Relaxed structures from a DFT study of HfI4 adsorbed on bare C54-TiSi2(001)

They can include metastable forms and reference structures, such as a clean host or a free molecule. Learned potentials proposed many of the starting structures, and made any amorphous part.

A slab (1 Hf, 4 I, 64 Si and 32 Ti atoms), relaxed in r2SCAN+rVV10 with the first 48 atoms held:
101
Lattice="12.5473 0 0 -1.763 12.492 0 0 0 27" pbc="T T F"
Si 4.962 0.254 5
Ti 2.242 0.781 5
Si 12.07 1.307 5
Si 9.447 1.816 5
Ti 6.727 2.342 5
Si 4.008 2.869 5
Si 1.384 3.377 5
Ti 11.212 3.904 5
Si 8.493 4.43 5
Si 5.869 4.939 5
Ti 3.15 5.465 5
Si 0.43 5.992 5
Si 10.354 6.5 5
Ti 7.635 7.027 5
Si 4.915 7.553 5
Si 2.292 8.062 5
Ti -0.428 8.588 5
Si 9.4 9.115 5
Si 6.776 9.623 5
Ti 4.057 10.15 5
Si 1.337 10.676 5
Si -1.286 11.184 5
Ti 8.542 11.711 5
Si 5.822 12.238 5
Ti 0 0 7.127
Si 9.828 0.527 7.127
Si 7.204 1.035 7.127
Ti 4.485 1.562 7.127
Si 1.765 2.088 7.127
Si 11.689 2.596 7.127
Ti 8.97 3.123 7.127
Si 6.25 3.65 7.127
Si 3.627 4.158 7.127
Ti 0.907 4.684 7.127
Si 10.735 5.211 7.127
Si 8.112 5.719 7.127
Ti 5.392 6.246 7.127
Si 2.673 6.773 7.127
Si 0.049 7.281 7.127
Ti 9.877 7.808 7.127
Si 7.157 8.334 7.127
Si 4.534 8.842 7.127
Ti 1.815 9.369 7.127
Si -0.905 9.896 7.127
Si 9.019 10.404 7.127
Ti 6.299 10.931 7.127
Si 3.58 11.457 7.127
Si 0.956 11.965 7.127
Si 1.827 5.727 9.243
Ti 11.655 6.248 9.246
Si 6.307 7.302 9.246
Si 0.901 8.311 9.245
Ti 8.101 9.365 9.246
Si 5.381 9.887 9.243
Si 3.575 0.54 9.303
Si 0.888 1.072 9.257
Ti 10.759 1.562 9.32
Si 8.084 2.05 9.257
Si 5.396 2.581 9.303
Ti 2.684 3.129 9.315
Si -0.031 3.689 9.31
Si 9.895 4.17 9.262
Ti 7.197 4.686 9.317
Si 4.485 5.195 9.284
Si 8.939 6.807 9.295
Ti 3.604 7.807 9.288
Si 10.817 8.806 9.295
Si 2.723 10.419 9.284
Ti 0.01 10.928 9.318
Si 9.859 11.445 9.262
Si 7.238 11.925 9.31
Ti 4.525 12.485 9.315
Si 7.717 3.192 11.322
Si 2.175 4.571 11.323
Si 6.68 6.181 11.344
Si 0.532 9.432 11.344
Si 5.034 11.044 11.323
Si -0.509 12.422 11.322
Si 11.249 0.097 11.383
Si 5.796 1.349 11.42
Si 3.176 1.772 11.419
Si 10.269 3.026 11.383
Si -0.441 5.034 11.441
Ti 9.388 5.489 11.397
Si 4.131 6.408 11.383
Ti 1.399 7.017 11.393
Si 11.217 7.465 11.442
Si 8.54 8.15 11.442
Ti 5.811 8.597 11.394
Si 3.079 9.206 11.384
Ti 10.37 10.126 11.395
Si 7.65 10.581 11.441
Ti 8.55 0.751 11.487
Ti 0.422 2.371 11.489
Ti 4.979 3.887 11.463
Ti 2.23 11.726 11.464
Hf 4.486 1.561 13.638
I 7.386 0.752 14.208
I 1.586 2.371 14.209
I 5.199 4.213 14.281
I 2.008 11.402 14.281

A slab (1 Hf, 4 I, 64 Si and 32 Ti atoms), relaxed in r2SCAN+rVV10 with the first 48 atoms held:
101
Lattice="12.5473 0 0 -1.763 12.492 0 0 0 27" pbc="T T F"
Si 4.962 0.254 5
Ti 2.242 0.781 5
Si 12.07 1.307 5
Si 9.447 1.816 5
Ti 6.727 2.342 5
Si 4.008 2.869 5
Si 1.384 3.377 5
Ti 11.212 3.904 5
Si 8.493 4.43 5
Si 5.869 4.939 5
Ti 3.15 5.465 5
Si 0.43 5.992 5
Si 10.354 6.5 5
Ti 7.635 7.027 5
Si 4.915 7.553 5
Si 2.292 8.062 5
Ti -0.428 8.588 5
Si 9.4 9.115 5
Si 6.776 9.623 5
Ti 4.057 10.15 5
Si 1.337 10.676 5
Si -1.286 11.184 5
Ti 8.542 11.711 5
Si 5.822 12.238 5
Ti 0 0 7.127
Si 9.828 0.527 7.127
Si 7.204 1.035 7.127
Ti 4.485 1.562 7.127
Si 1.765 2.088 7.127
Si 11.689 2.596 7.127
Ti 8.97 3.123 7.127
Si 6.25 3.65 7.127
Si 3.627 4.158 7.127
Ti 0.907 4.684 7.127
Si 10.735 5.211 7.127
Si 8.112 5.719 7.127
Ti 5.392 6.246 7.127
Si 2.673 6.773 7.127
Si 0.049 7.281 7.127
Ti 9.877 7.808 7.127
Si 7.157 8.334 7.127
Si 4.534 8.842 7.127
Ti 1.815 9.369 7.127
Si -0.905 9.896 7.127
Si 9.019 10.404 7.127
Ti 6.299 10.931 7.127
Si 3.58 11.457 7.127
Si 0.956 11.965 7.127
Ti 6.256 0.017 9.242
Si 8.047 2.074 9.246
Ti 2.688 3.103 9.231
Si 2.727 10.451 9.248
Si 3.536 0.568 9.286
Si 0.934 1.039 9.255
Ti 10.762 1.558 9.293
Si 5.422 2.583 9.321
Si -0.025 3.63 9.252
Si 9.893 4.164 9.287
Ti 7.183 4.671 9.317
Si 4.474 5.148 9.259
Si 1.845 5.652 9.285
Ti -0.853 6.235 9.308
Si 8.964 6.776 9.3
Si 6.286 7.301 9.306
Ti 3.581 7.815 9.334
Si 0.902 8.345 9.266
Si 10.811 8.866 9.26
Ti 8.086 9.39 9.311
Si 5.363 9.936 9.313
Ti 0.04 10.938 9.303
Si 9.87 11.441 9.281
Si 7.221 11.974 9.252
Si 7.705 3.205 11.332
Si -0.303 4.797 11.347
Si 4.073 6.297 11.325
Ti 1.402 6.99 11.348
Si 11.183 7.691 11.326
Si 7.505 10.803 11.339
Si 11.238 0.132 11.373
Ti 8.544 0.783 11.4
Si 5.828 1.242 11.437
Si 3.145 1.904 11.427
Ti 0.427 2.312 11.403
Si 10.287 2.979 11.391
Si 2.275 4.322 11.438
Si 6.665 6.069 11.394
Si 8.568 8.025 11.401
Si 3.102 9.352 11.35
Si 0.557 9.489 11.399
Ti 2.215 11.77 11.405
Si -0.495 12.345 11.359
Ti 4.964 3.888 11.527
Ti 9.429 5.495 11.458
Ti 5.802 8.604 11.469
Ti 10.354 10.138 11.479
Si 4.912 11.294 11.45
Hf 7.606 7.052 13.599
I 5.887 4.598 14.219
I 9.382 9.479 14.185
I 9.81 5.418 14.272
I 5.412 8.69 14.286

A slab (1 Hf, 4 I, 64 Si and 32 Ti atoms), relaxed in r2SCAN+rVV10 with the first 48 atoms held:
101
Lattice="12.5473 0 0 -1.763 12.492 0 0 0 27" pbc="T T F"
Si 4.962 0.254 5
Ti 2.242 0.781 5
Si 12.07 1.307 5
Si 9.447 1.816 5
Ti 6.727 2.342 5
Si 4.008 2.869 5
Si 1.384 3.377 5
Ti 11.212 3.904 5
Si 8.493 4.43 5
Si 5.869 4.939 5
Ti 3.15 5.465 5
Si 0.43 5.992 5
Si 10.354 6.5 5
Ti 7.635 7.027 5
Si 4.915 7.553 5
Si 2.292 8.062 5
Ti -0.428 8.588 5
Si 9.4 9.115 5
Si 6.776 9.623 5
Ti 4.057 10.15 5
Si 1.337 10.676 5
Si -1.286 11.184 5
Ti 8.542 11.711 5
Si 5.822 12.238 5
Ti 0 0 7.127
Si 9.828 0.527 7.127
Si 7.204 1.035 7.127
Ti 4.485 1.562 7.127
Si 1.765 2.088 7.127
Si 11.689 2.596 7.127
Ti 8.97 3.123 7.127
Si 6.25 3.65 7.127
Si 3.627 4.158 7.127
Ti 0.907 4.684 7.127
Si 10.735 5.211 7.127
Si 8.112 5.719 7.127
Ti 5.392 6.246 7.127
Si 2.673 6.773 7.127
Si 0.049 7.281 7.127
Ti 9.877 7.808 7.127
Si 7.157 8.334 7.127
Si 4.534 8.842 7.127
Ti 1.815 9.369 7.127
Si -0.905 9.896 7.127
Si 9.019 10.404 7.127
Ti 6.299 10.931 7.127
Si 3.58 11.457 7.127
Si 0.956 11.965 7.127
Ti 6.273 0.001 9.239
Si 9.884 4.167 9.244
Ti -0.882 6.246 9.239
Si 0.899 8.325 9.243
Si 3.571 0.502 9.263
Si 0.91 1.035 9.309
Ti 10.763 1.565 9.319
Si 8.05 2.065 9.28
Si 5.429 2.544 9.283
Ti 2.713 3.127 9.306
Si -0.014 3.667 9.309
Ti 7.166 4.682 9.318
Si 4.472 5.202 9.262
Si 1.828 5.731 9.252
Si 8.956 6.763 9.252
Si 6.311 7.292 9.262
Ti 3.618 7.811 9.318
Si 10.798 8.825 9.309
Ti 8.072 9.365 9.305
Si 5.354 9.948 9.283
Si 2.733 10.428 9.28
Ti 0.021 10.928 9.319
Si 9.875 11.457 9.309
Si 7.212 11.99 9.263
Si 3.25 1.688 11.326
Si 10.262 3.029 11.327
Si 0.523 9.463 11.326
Si 7.534 10.802 11.326
Si 11.231 0.171 11.422
Si 5.842 1.24 11.43
Si 7.683 3.257 11.372
Ti 4.97 3.864 11.363
Si 2.126 4.575 11.351
Si -0.437 5.019 11.431
Ti 9.398 5.448 11.394
Si 6.662 6.154 11.394
Si 4.121 6.339 11.394
Ti 1.384 7.045 11.394
Si 11.22 7.474 11.431
Si 8.657 7.919 11.352
Ti 5.813 8.63 11.364
Si 3.1 9.235 11.373
Si 4.941 11.254 11.431
Si -0.448 12.322 11.423
Ti 8.523 0.772 11.517
Ti 0.454 2.353 11.476
Ti 10.33 10.14 11.476
Ti 2.26 11.72 11.519
Hf 12.546 0.001 13.643
I 9.646 0.765 14.233
I 1.134 11.729 14.233
I 0.663 2.668 14.286
I 10.12 9.827 14.287

A slab (1 Hf, 4 I, 64 Si and 32 Ti atoms), relaxed in rev-vdW-DF2 with the first 48 atoms held:
101
Lattice="12.6175 0 0 -1.7729 12.5619 0 0 0 27.1512" pbc="T T F"
Si 4.99 0.255 5.028
Ti 2.255 0.785 5.028
Si 12.138 1.314 5.028
Si 9.5 1.826 5.028
Ti 6.765 2.355 5.028
Si 4.03 2.885 5.028
Si 1.392 3.396 5.028
Ti 11.275 3.926 5.028
Si 8.541 4.455 5.028
Si 5.902 4.967 5.028
Ti 3.168 5.496 5.028
Si 0.432 6.026 5.028
Si 10.412 6.536 5.028
Ti 7.678 7.066 5.028
Si 4.942 7.595 5.028
Si 2.305 8.107 5.028
Ti -0.43 8.636 5.028
Si 9.453 9.166 5.028
Si 6.814 9.677 5.028
Ti 4.08 10.207 5.028
Si 1.344 10.736 5.028
Si -1.293 11.247 5.028
Ti 8.59 11.777 5.028
Si 5.855 12.306 5.028
Ti 0 0 7.167
Si 9.883 0.53 7.167
Si 7.244 1.041 7.167
Ti 4.51 1.571 7.167
Si 1.775 2.1 7.167
Si 11.755 2.611 7.167
Ti 9.02 3.141 7.167
Si 6.285 3.67 7.167
Si 3.647 4.181 7.167
Ti 0.912 4.71 7.167
Si 10.795 5.24 7.167
Si 8.157 5.751 7.167
Ti 5.422 6.281 7.167
Si 2.688 6.811 7.167
Si 0.049 7.322 7.167
Ti 9.932 7.852 7.167
Si 7.197 8.381 7.167
Si 4.559 8.892 7.167
Ti 1.825 9.421 7.167
Si -0.91 9.951 7.167
Si 9.069 10.462 7.167
Ti 6.334 10.992 7.167
Si 3.6 11.521 7.167
Si 0.961 12.032 7.167
Ti 6.308 0 9.325
Si 3.603 0.514 9.313
Si 8.098 2.094 9.337
Si 5.446 2.585 9.317
Si 9.935 4.183 9.298
Si 4.497 5.243 9.314
Si 1.828 5.763 9.305
Ti -0.887 6.281 9.301
Si 9.016 6.799 9.305
Si 6.348 7.319 9.314
Si 0.909 8.379 9.298
Si 5.398 9.977 9.316
Si 2.747 10.469 9.337
Si 7.241 12.048 9.313
Si 0.901 1.037 9.356
Ti 10.814 1.571 9.367
Ti 2.724 3.149 9.354
Si -0.004 3.681 9.354
Ti 7.21 4.707 9.354
Ti 3.635 7.855 9.354
Si 10.848 8.881 9.354
Ti 8.121 9.413 9.354
Ti 0.031 10.991 9.367
Si 9.942 11.525 9.356
Si 3.237 1.701 11.39
Si 10.331 3.031 11.403
Ti 4.975 3.91 11.42
Si 2.162 4.598 11.422
Ti 9.466 5.478 11.446
Ti 1.378 7.085 11.446
Si 8.682 7.964 11.422
Ti 5.868 8.652 11.419
Si 0.513 9.532 11.404
Si 7.607 10.862 11.391
Si 11.29 0.199 11.482
Ti 8.555 0.771 11.547
Si 5.833 1.364 11.461
Ti 0.467 2.358 11.524
Si 7.725 3.311 11.451
Si -0.413 5.006 11.485
Si 6.709 6.131 11.457
Si 4.135 6.431 11.457
Si 11.257 7.556 11.486
Si 3.119 9.252 11.451
Ti 10.377 10.204 11.524
Si 5.01 11.198 11.461
Ti 2.288 11.792 11.547
Si -0.446 12.364 11.483
Hf -0.001 0 13.702
I 9.71 0.794 14.257
I 0.695 2.67 14.331
I 10.149 9.893 14.331
I 1.132 11.768 14.258

A slab (1 Hf, 4 I, 64 Si and 32 Ti atoms), relaxed in vdW-DF2 with the first 48 atoms held:
101
Lattice="12.8861 0 0 -1.8106 12.8293 0 0 0 27.729" pbc="T T F"
Si 5.096 0.261 5.135
Ti 2.303 0.802 5.135
Si 12.396 1.342 5.135
Si 9.702 1.865 5.135
Ti 6.909 2.405 5.135
Si 4.116 2.946 5.135
Si 1.421 3.468 5.135
Ti 11.515 4.009 5.135
Si 8.722 4.55 5.135
Si 6.028 5.072 5.135
Ti 3.235 5.613 5.135
Si 0.442 6.154 5.135
Si 10.634 6.676 5.135
Ti 7.841 7.217 5.135
Si 5.048 7.757 5.135
Si 2.354 8.28 5.135
Ti -0.44 8.82 5.135
Si 9.654 9.361 5.135
Si 6.959 9.883 5.135
Ti 4.166 10.424 5.135
Si 1.373 10.964 5.135
Si -1.321 11.486 5.135
Ti 8.773 12.027 5.135
Si 5.979 12.568 5.135
Ti 0 0 7.319
Si 10.093 0.541 7.319
Si 7.399 1.063 7.319
Ti 4.606 1.604 7.319
Si 1.813 2.144 7.319
Si 12.005 2.666 7.319
Ti 9.212 3.207 7.319
Si 6.419 3.749 7.319
Si 3.725 4.27 7.319
Ti 0.931 4.811 7.319
Si 11.025 5.352 7.319
Si 8.331 5.873 7.319
Ti 5.538 6.415 7.319
Si 2.745 6.956 7.319
Si 0.05 7.478 7.319
Ti 10.144 8.019 7.319
Si 7.35 8.559 7.319
Si 4.656 9.081 7.319
Ti 1.864 9.622 7.319
Si -0.929 10.163 7.319
Si 9.262 10.685 7.319
Ti 6.469 11.226 7.319
Si 3.677 11.766 7.319
Si 0.982 12.288 7.319
Ti -0.906 6.415 9.445
Ti 6.443 0.001 9.458
Si 3.669 0.527 9.506
Si 8.273 2.123 9.527
Si 5.577 2.588 9.505
Si -0.013 3.779 9.548
Si 10.136 4.264 9.475
Si 4.604 5.339 9.51
Si 1.881 5.862 9.486
Si 9.194 6.969 9.486
Si 6.47 7.492 9.511
Si 0.939 8.565 9.474
Si 11.088 9.051 9.548
Si 5.498 10.242 9.505
Si 2.802 10.707 9.527
Si 7.405 12.302 9.506
Si 0.918 1.06 9.559
Ti 11.055 1.606 9.571
Ti 2.786 3.203 9.557
Ti 7.353 4.822 9.592
Ti 3.722 8.008 9.592
Ti 8.29 9.627 9.556
Ti 0.02 11.223 9.571
Si 10.158 11.768 9.558
Si 3.404 1.726 11.625
Si 10.52 3.142 11.62
Ti 5.161 3.932 11.589
Ti 9.653 5.604 11.616
Ti 1.42 7.226 11.616
Ti 5.913 8.899 11.589
Si 0.555 9.687 11.619
Si 7.671 11.102 11.624
Si 11.518 0.127 11.709
Ti 0.425 2.427 11.728
Si 7.941 3.325 11.664
Si 2.074 4.699 11.663
Si -0.49 5.207 11.735
Si 4.233 6.381 11.733
Si 6.842 6.45 11.733
Si 11.564 7.623 11.735
Si 9 8.131 11.664
Si 3.133 9.504 11.664
Ti 10.65 10.404 11.728
Si -0.444 12.703 11.71
Ti 8.774 0.803 11.783
Si 6.011 1.171 11.792
Si 5.063 11.66 11.792
Ti 2.299 12.026 11.785
Hf 12.885 0.001 13.964
I 9.858 0.788 14.644
I 1.213 12.044 14.645
I 0.653 2.732 14.666
I 10.421 10.1 14.667

A slab (1 Hf, 4 I, 64 Si and 32 Ti atoms), relaxed in optB88-vdW with the first 48 atoms held:
101
Lattice="12.6778 0 0 -1.7814 12.6219 0 0 0 27.2808" pbc="T T F"
Si 5.014 0.257 5.052
Ti 2.265 0.789 5.052
Si 12.195 1.321 5.052
Si 9.545 1.835 5.052
Ti 6.797 2.366 5.052
Si 4.05 2.899 5.052
Si 1.398 3.412 5.052
Ti 11.329 3.945 5.052
Si 8.581 4.476 5.052
Si 5.93 4.99 5.052
Ti 3.183 5.522 5.052
Si 0.434 6.054 5.052
Si 10.462 6.568 5.052
Ti 7.714 7.1 5.052
Si 4.966 7.632 5.052
Si 2.316 8.146 5.052
Ti -0.433 8.677 5.052
Si 9.498 9.21 5.052
Si 6.847 9.723 5.052
Ti 4.099 10.256 5.052
Si 1.351 10.787 5.052
Si -1.299 11.3 5.052
Ti 8.631 11.833 5.052
Si 5.883 12.365 5.052
Ti 0 0 7.201
Si 9.93 0.532 7.201
Si 7.279 1.046 7.201
Ti 4.532 1.578 7.201
Si 1.783 2.11 7.201
Si 11.811 2.623 7.201
Ti 9.063 3.156 7.201
Si 6.315 3.688 7.201
Si 3.665 4.201 7.201
Ti 0.916 4.733 7.201
Si 10.847 5.265 7.201
Si 8.196 5.779 7.201
Ti 5.448 6.311 7.201
Si 2.701 6.843 7.201
Si 0.049 7.357 7.201
Ti 9.98 7.889 7.201
Si 7.231 8.421 7.201
Si 4.581 8.934 7.201
Ti 1.834 9.466 7.201
Si -0.914 9.999 7.201
Si 9.113 10.512 7.201
Ti 6.364 11.045 7.201
Si 3.617 11.576 7.201
Si 0.966 12.089 7.201
Ti 6.339 0.001 9.333
Si 9.977 4.2 9.335
Si 1.838 5.784 9.343
Ti -0.891 6.311 9.328
Si 9.057 6.839 9.343
Si 0.919 8.421 9.334
Si 3.616 0.514 9.354
Si 0.906 1.042 9.399
Ti 10.872 1.58 9.41
Si 8.144 2.088 9.373
Si 5.48 2.569 9.366
Ti 2.741 3.161 9.399
Si -0.004 3.704 9.397
Ti 7.241 4.732 9.418
Si 4.529 5.257 9.351
Si 6.367 7.366 9.351
Ti 3.654 7.891 9.418
Si 10.899 8.918 9.397
Ti 8.155 9.461 9.398
Si 5.415 10.053 9.365
Si 2.751 10.534 9.373
Ti 0.024 11.042 9.41
Si 9.991 11.58 9.399
Si 7.279 12.108 9.354
Si 3.279 1.707 11.436
Si 10.374 3.06 11.446
Ti 5.027 3.903 11.443
Ti 5.868 8.721 11.444
Si 0.523 9.563 11.446
Si 7.617 10.914 11.436
Si 11.34 0.177 11.526
Si 5.887 1.273 11.539
Si 7.774 3.283 11.484
Si 2.136 4.622 11.472
Si -0.438 5.057 11.535
Ti 9.503 5.506 11.474
Si 6.733 6.239 11.511
Si 4.163 6.384 11.511
Ti 1.392 7.117 11.474
Si 11.333 7.566 11.535
Si 8.759 8.001 11.473
Si 3.121 9.339 11.485
Si 5.009 11.35 11.54
Si -0.445 12.445 11.527
Ti 8.611 0.774 11.603
Ti 0.458 2.376 11.562
Ti 10.438 10.248 11.562
Ti 2.283 11.848 11.604
Hf 12.676 0.001 13.749
I 9.756 0.789 14.33
I 1.137 11.836 14.331
I 0.681 2.682 14.385
I 10.214 9.942 14.386

The free adsorbate (1 Hf and 4 I atoms), relaxed in optB88-vdW:
5
pbc="F F F"
Hf 0.002 -0.001 0
I -1.797 -1.312 -1.479
I 2.346 0.052 -1.281
I -0.843 2.501 0.41
I 0.292 -1.241 2.35

A slab (64 Si and 32 Ti atoms), relaxed in vdW-DF2 with the first 48 atoms held:
96
Lattice="12.8861 0 0 -1.8106 12.8293 0 0 0 27.729" pbc="T T F"
Si 5.096 0.261 5.135
Ti 2.303 0.802 5.135
Si 12.396 1.342 5.135
Si 9.702 1.865 5.135
Ti 6.909 2.405 5.135
Si 4.116 2.946 5.135
Si 1.421 3.468 5.135
Ti 11.515 4.009 5.135
Si 8.722 4.55 5.135
Si 6.028 5.072 5.135
Ti 3.235 5.613 5.135
Si 0.442 6.154 5.135
Si 10.634 6.676 5.135
Ti 7.841 7.217 5.135
Si 5.048 7.757 5.135
Si 2.354 8.28 5.135
Ti -0.44 8.82 5.135
Si 9.654 9.361 5.135
Si 6.959 9.883 5.135
Ti 4.166 10.424 5.135
Si 1.373 10.964 5.135
Si -1.321 11.486 5.135
Ti 8.773 12.027 5.135
Si 5.979 12.568 5.135
Ti 0 0 7.319
Si 10.093 0.541 7.319
Si 7.399 1.063 7.319
Ti 4.606 1.604 7.319
Si 1.813 2.144 7.319
Si 12.005 2.666 7.319
Ti 9.212 3.207 7.319
Si 6.419 3.749 7.319
Si 3.725 4.27 7.319
Ti 0.931 4.811 7.319
Si 11.025 5.352 7.319
Si 8.331 5.873 7.319
Ti 5.538 6.415 7.319
Si 2.745 6.956 7.319
Si 0.05 7.478 7.319
Ti 10.144 8.019 7.319
Si 7.35 8.559 7.319
Si 4.656 9.081 7.319
Ti 1.864 9.622 7.319
Si -0.929 10.163 7.319
Si 9.262 10.685 7.319
Ti 6.469 11.226 7.319
Si 3.677 11.766 7.319
Si 0.982 12.288 7.319
Si 3.708 0.537 9.524
Si 0.944 1.071 9.483
Si 8.276 2.158 9.493
Si 5.558 2.587 9.473
Ti 2.769 3.207 9.547
Si -0.021 3.828 9.473
Si 10.148 4.257 9.493
Si 4.594 5.344 9.483
Si 1.83 5.877 9.524
Si 9.13 6.996 9.503
Si 6.516 7.512 9.549
Ti 3.703 7.981 9.542
Si 11.121 9.093 9.455
Ti 8.306 9.622 9.528
Si 5.492 10.151 9.455
Ti 0.024 11.263 9.542
Si 10.097 11.732 9.548
Si 7.483 12.249 9.503
Ti 11.067 1.586 9.582
Ti 7.356 4.829 9.582
Ti 11.928 6.455 9.586
Si 0.857 8.572 9.55
Si 2.87 10.672 9.55
Ti 4.685 12.789 9.586
Ti 0.432 2.477 11.544
Ti 5.106 3.938 11.544
Ti 8.852 0.837 11.613
Ti 9.572 5.578 11.613
Si 9.803 8.216 11.577
Ti 5.566 8.765 11.62
Ti 11.046 10.479 11.62
Si 6.811 11.028 11.578
Si 1.228 0.045 11.721
Si 6.149 1.553 11.733
Si 3.236 1.7 11.668
Si 10.482 3.09 11.669
Si 7.942 3.325 11.669
Si 2.301 4.715 11.668
Si -0.612 4.861 11.734
Si 4.31 6.37 11.721
Ti 1.359 7.211 11.658
Ti 2.369 12.033 11.658
Si 6.863 6.466 11.776
Si 3.039 9.457 11.765
Si 0.689 9.788 11.765
Si 9.75 12.779 11.776
Si 11.724 7.015 12.516
Si 4.89 12.228 12.516
